Relaxed structures: Fm-3m LuS(100) on Cmcm Pd3S(001)

7 cells of LuS(100) on 5 of Pd3S(001), with [001] along [010]; the film is strained by +0.4% and −1.5% in the plane and +0.3% along its normal. The learned potential PET-MAD placed the film on the substrate, for up to three pairs of terminations. DFT then relaxed up to 6 Å on each side of the interface, with the rest of the substrate held and the rest of the film rigid, and the same atoms of each slab alone.

The interface (35 Lu, 60 Pd and 55 S atoms), relaxed in r2SCAN+rVV10:
150
Lattice="-3.1518 4.3332 0 -16.4693 -8.6664 0 0 0 38.4" pbc="T T F"
Pd -19.529 -4.454 6.862
Pd -14.974 -4.454 6.862
Pd -10.42 -4.454 6.862
Pd -9.017 -0.121 6.862
Pd -4.462 -0.121 6.862
S -17.433 -7.338 8.178
S -16.03 -3.005 8.178
S -11.475 -3.004 8.178
S -6.92 -3.004 8.178
S -5.518 1.329 8.178
Pd -15.083 -6.747 8.325
Pd -17.317 -5.058 8.326
Pd -12.762 -5.058 8.326
Pd -13.68 -2.413 8.325
Pd -9.126 -2.413 8.325
Pd -11.359 -0.725 8.326
Pd -6.805 -0.725 8.326
Pd -2.25 -0.725 8.326
Pd -7.723 1.92 8.325
Pd -3.168 1.92 8.325
Pd -19.611 -4.343 9.831
Pd -15.056 -4.343 9.831
Pd -10.502 -4.343 9.831
Pd -9.099 -0.01 9.831
Pd -4.544 -0.01 9.831
Pd -16.402 -6.317 11.399
S -18.626 -5.694 11.407
S -14.071 -5.694 11.407
Pd -17.319 -3.671 11.399
Pd -12.765 -3.671 11.399
Pd -8.21 -3.671 11.399
Pd -14.999 -1.984 11.399
Pd -10.445 -1.984 11.399
Pd -5.89 -1.984 11.399
S -12.668 -1.361 11.407
S -8.114 -1.361 11.407
S -3.559 -1.361 11.407
Pd -6.807 0.662 11.399
Pd -2.253 0.662 11.399
Pd -4.487 2.35 11.399
Pd -15.067 -4.333 12.961
Pd -10.512 -4.333 12.961
Pd -9.109 0 12.961
Pd -4.555 0 12.961
Pd 0 0 12.961
Pd -15.121 -6.642 14.518
Pd -17.356 -4.964 14.507
S -16.041 -2.962 14.536
S -11.487 -2.968 14.521
S -6.952 -2.982 14.52
Pd -9.195 -2.305 14.547
Pd -2.345 -0.656 14.529
Pd -11.443 -0.627 14.549
S -5.559 1.349 14.54
S -1.001 1.374 14.485
Pd -3.255 1.987 14.51
Pd -12.826 -4.947 14.556
Pd -13.737 -2.302 14.565
Pd -4.659 -2.316 14.554
Pd -6.895 -0.636 14.563
Pd -0.001 0.003 16.016
Pd -15.062 -4.283 16.136
Pd -10.524 -4.268 16.139
Pd -9.161 0.037 16.137
Pd -4.61 0.015 16.148
Pd -16.463 -6.291 17.526
Pd -2.25 0.729 17.519
Pd -11.939 -6.259 17.562
Pd -17.365 -3.587 17.615
Pd -12.744 -3.572 17.622
Pd -5.981 -1.978 17.647
Pd -6.841 0.76 17.605
Pd -4.559 2.418 17.618
Pd -8.252 -3.643 17.726
Pd -10.46 -1.931 17.727
S -2.237 3.073 17.684
S -12.758 -1.264 17.839
S -8.178 -1.258 17.818
S -14.176 -5.534 17.892
S -3.682 -1.21 17.905
Lu -16.632 -8.38 19.525
Lu -16.055 -4.715 19.736
Lu -3.824 0.864 19.742
Lu -12.454 -5.289 19.959
Lu -7.534 1.604 20.007
Lu -8.099 -2.23 20.146
Lu -11.794 -1.594 20.152
S -18.192 -6.229 20.746
S -14.539 -6.914 20.789
S -10.268 -3.787 20.78
S -14.012 -3.142 20.764
S -5.95 -0.59 20.771
S -9.636 -0.023 20.777
S -5.343 3.088 20.791
S -12.376 -5.29 23.341
S -8.111 -2.195 23.31
S -11.819 -1.577 23.309
S -7.559 1.527 23.336
S -16.619 -8.39 23.401
Lu -14.499 -6.849 23.397
Lu -18.195 -6.223 23.364
S -16.07 -4.678 23.378
Lu -10.246 -3.744 23.419
Lu -13.954 -3.125 23.411
Lu -5.981 -0.639 23.415
Lu -9.687 -0.025 23.418
S -3.85 0.897 23.378
Lu -5.42 3.067 23.4
Lu -16.621 -8.388 26.086
S -14.493 -6.84 26.086
S -18.197 -6.221 26.086
Lu -12.365 -5.292 26.086
Lu -16.069 -4.673 26.086
S -10.238 -3.745 26.086
S -13.941 -3.126 26.086
Lu -8.11 -2.197 26.086
Lu -11.814 -1.578 26.086
S -5.983 -0.65 26.086
S -9.686 -0.031 26.086
Lu -3.855 0.898 26.086
Lu -7.558 1.517 26.086
S -5.431 3.064 26.086
S -16.622 -8.388 28.721
S -12.367 -5.293 28.721
S -16.07 -4.674 28.721
S -8.112 -2.198 28.721
S -11.815 -1.579 28.721
S -3.856 0.898 28.721
S -7.56 1.517 28.721
Lu -14.494 -6.841 28.79
Lu -18.198 -6.222 28.79
Lu -10.239 -3.746 28.79
Lu -13.943 -3.127 28.79
Lu -5.984 -0.651 28.79
Lu -9.688 -0.032 28.79
Lu -5.432 3.063 28.79
Lu -16.619 -8.391 31.285
Lu -12.364 -5.296 31.285
Lu -16.067 -4.677 31.285
Lu -8.109 -2.201 31.285
Lu -11.812 -1.582 31.285
Lu -3.853 0.894 31.285
Lu -7.557 1.513 31.285
S -14.492 -6.843 31.617
S -18.195 -6.224 31.617
S -10.236 -3.748 31.617
S -13.94 -3.129 31.617
S -5.981 -0.652 31.617
S -9.685 -0.033 31.617
S -5.429 3.062 31.617

The strained slab of Fm-3m LuS(100) alone (35 Lu and 35 S atoms), relaxed in r2SCAN+rVV10:
70
Lattice="-3.1518 4.3332 0 -16.4693 -8.6664 0 0 0 25.6" pbc="T T F"
S -15.841 -7.764 7.246
S -11.586 -4.669 7.245
S -15.289 -4.05 7.246
S -7.331 -1.573 7.245
S -11.034 -0.954 7.245
S -3.075 1.522 7.246
S -6.779 2.141 7.246
Lu -13.713 -6.216 7.655
Lu -17.417 -5.597 7.655
Lu -9.458 -3.121 7.655
Lu -13.162 -2.502 7.655
Lu -1.5 -0.645 7.655
Lu -5.203 -0.026 7.655
Lu -8.907 0.593 7.655
Lu -15.841 -7.763 10.036
Lu -11.586 -4.668 10.036
Lu -15.289 -4.048 10.036
Lu -7.332 -1.573 10.036
Lu -11.035 -0.954 10.036
Lu -3.076 1.522 10.036
Lu -6.78 2.141 10.036
S -13.713 -6.215 10.203
S -17.417 -5.596 10.203
S -9.459 -3.12 10.203
S -13.162 -2.501 10.203
S -1.5 -0.644 10.203
S -5.204 -0.025 10.203
S -8.907 0.594 10.203
S -15.841 -7.762 12.802
Lu -13.714 -6.215 12.802
Lu -17.417 -5.595 12.802
S -11.586 -4.667 12.802
S -15.29 -4.048 12.802
Lu -9.459 -3.119 12.802
Lu -13.162 -2.5 12.802
S -7.331 -1.572 12.802
S -11.034 -0.953 12.802
Lu -1.5 -0.643 12.802
Lu -5.203 -0.024 12.802
Lu -8.907 0.595 12.802
S -3.076 1.523 12.802
S -6.779 2.142 12.802
S -13.715 -6.215 15.438
S -17.419 -5.596 15.438
S -9.46 -3.12 15.438
S -13.164 -2.501 15.438
S -1.501 -0.644 15.438
S -5.205 -0.024 15.438
S -8.908 0.595 15.438
Lu -15.843 -7.763 15.506
Lu -11.588 -4.668 15.506
Lu -15.291 -4.049 15.506
Lu -7.332 -1.573 15.506
Lu -11.036 -0.954 15.506
Lu -3.077 1.522 15.506
Lu -6.781 2.141 15.506
Lu -13.712 -6.218 18.002
Lu -17.416 -5.599 18.002
Lu -9.457 -3.123 18.002
Lu -13.161 -2.504 18.002
Lu -1.498 -0.647 18.002
Lu -5.202 -0.028 18.002
Lu -8.905 0.591 18.002
S -15.84 -7.765 18.333
S -11.585 -4.67 18.333
S -15.288 -4.051 18.333
S -7.329 -1.575 18.333
S -11.033 -0.956 18.333
S -3.074 1.521 18.333
S -6.778 2.14 18.333

The interface (35 Lu, 60 Pd and 55 S atoms), relaxed in r2SCAN+rVV10:
150
Lattice="-3.1518 4.3332 0 -16.4693 -8.6664 0 0 0 38.4" pbc="T T F"
S -15.989 -3.064 7.157
S -11.434 -3.064 7.157
S -6.879 -3.064 7.157
S -5.477 1.269 7.157
S -0.922 1.27 7.157
Pd -15.051 -6.774 7.412
Pd -17.298 -5.096 7.414
Pd -12.744 -5.096 7.414
Pd -13.648 -2.44 7.412
Pd -9.093 -2.44 7.412
Pd -11.341 -0.762 7.414
Pd -6.786 -0.762 7.414
Pd -2.232 -0.762 7.414
Pd -7.691 1.893 7.412
Pd -3.136 1.893 7.412
Pd -19.597 -4.359 8.827
Pd -15.042 -4.359 8.827
Pd -10.487 -4.359 8.827
Pd -9.085 -0.026 8.827
Pd -4.53 -0.026 8.827
Pd -16.404 -6.316 10.4
S -18.629 -5.687 10.421
S -14.075 -5.687 10.421
Pd -17.318 -3.665 10.399
Pd -12.764 -3.665 10.399
Pd -8.209 -3.665 10.399
Pd -15.002 -1.982 10.4
Pd -10.447 -1.982 10.4
Pd -5.893 -1.982 10.4
S -12.672 -1.354 10.421
S -8.117 -1.354 10.421
S -3.563 -1.354 10.421
Pd -6.806 0.668 10.399
Pd -2.252 0.668 10.399
Pd -4.49 2.351 10.4
Pd -15.067 -4.333 11.971
Pd -10.512 -4.333 11.971
Pd -9.109 0 11.971
Pd -4.555 0 11.971
Pd 0 0 11.971
Pd -11.415 -0.599 13.337
Pd -3.277 2.007 13.339
Pd -17.382 -5.021 13.501
S -16.078 -2.944 13.46
Pd -13.703 -2.343 13.503
Pd -15.158 -6.684 13.555
Pd -12.804 -4.971 13.561
S -11.447 -2.99 13.572
S -6.901 -2.949 13.61
Pd -9.147 -2.31 13.568
Pd -4.665 -2.25 13.64
Pd -2.348 -0.679 13.567
Pd -6.938 -0.589 13.64
S -5.583 1.322 13.612
S -0.992 1.301 13.571
Pd -15.134 -4.252 15.04
Pd -10.405 -4.438 15.132
Pd -3.088 4.196 15.128
Pd -9.177 0.134 15.301
Pd -4.669 0.101 15.304
Pd -10.925 -1.864 15.709
Pd -2.227 1.141 15.71
Pd -16.467 -6.174 16.603
S -14.119 -5.647 16.598
Pd -12.893 -3.575 16.598
Pd -11.906 -6.211 16.674
Pd -17.415 -3.593 16.678
Pd -6.043 -1.847 16.999
S -12.691 -1.22 16.978
Pd -6.906 0.838 17
S -2.301 3.024 16.973
S -8.267 -1.095 17.066
S -3.785 -1.147 17.069
Pd -8.363 -3.461 17.187
Pd -4.656 2.55 17.182
Pd -15.183 -4.18 18.145
Pd -10.326 -1.471 18.238
Pd -2.794 0.7 18.238
Pd -16.512 -8.23 18.329
Pd -10.932 -4.169 18.331
Lu -5.321 0.076 19.061
Lu -8.96 0.742 19.061
Lu -13.634 -6.321 19.204
Lu -17.451 -5.621 19.285
Lu -13.122 -2.472 19.286
Lu -9.358 -3.07 20.265
Lu -1.574 -0.718 20.263
S -15.677 -7.679 20.448
S -11.712 -4.796 20.449
S -15.274 -4.069 20.446
S -7.222 -1.513 20.376
S -11.06 -0.932 20.443
S -3.083 1.56 20.444
S -6.863 2.061 20.376
Lu -15.271 -4.068 23.024
S -9.43 -3.137 23.012
Lu -7.298 -1.585 23.023
S -1.488 -0.671 23.012
Lu -6.772 2.109 23.024
Lu -15.834 -7.784 23.06
S -13.695 -6.234 23.093
S -17.401 -5.612 23.065
Lu -11.562 -4.678 23.061
S -13.146 -2.519 23.064
Lu -11.009 -0.983 23.075
S -5.179 -0.045 23.066
S -8.892 0.568 23.067
Lu -3.053 1.494 23.075
S -15.826 -7.78 25.755
Lu -13.698 -6.233 25.755
Lu -17.402 -5.614 25.755
S -11.57 -4.685 25.755
S -15.274 -4.066 25.755
Lu -9.443 -3.138 25.755
Lu -13.146 -2.519 25.755
S -7.315 -1.59 25.755
S -11.019 -0.971 25.755
Lu -1.484 -0.662 25.755
Lu -5.188 -0.043 25.755
Lu -8.891 0.577 25.755
S -3.06 1.505 25.755
S -6.763 2.124 25.755
S -13.7 -6.233 28.39
S -17.403 -5.614 28.39
S -9.444 -3.138 28.39
S -13.148 -2.519 28.39
S -1.486 -0.662 28.39
S -5.189 -0.043 28.39
S -8.893 0.576 28.39
Lu -15.827 -7.782 28.459
Lu -11.572 -4.686 28.459
Lu -15.275 -4.067 28.459
Lu -7.317 -1.591 28.459
Lu -11.02 -0.972 28.459
Lu -3.061 1.504 28.459
Lu -6.765 2.123 28.459
Lu -13.697 -6.237 30.954
Lu -17.4 -5.618 30.954
Lu -9.441 -3.142 30.954
Lu -13.145 -2.522 30.954
Lu -1.482 -0.665 30.954
Lu -5.186 -0.046 30.954
Lu -8.89 0.573 30.954
S -15.824 -7.783 31.286
S -11.569 -4.688 31.286
S -15.273 -4.069 31.286
S -7.314 -1.593 31.286
S -11.017 -0.974 31.286
S -3.058 1.502 31.286
S -6.762 2.121 31.286
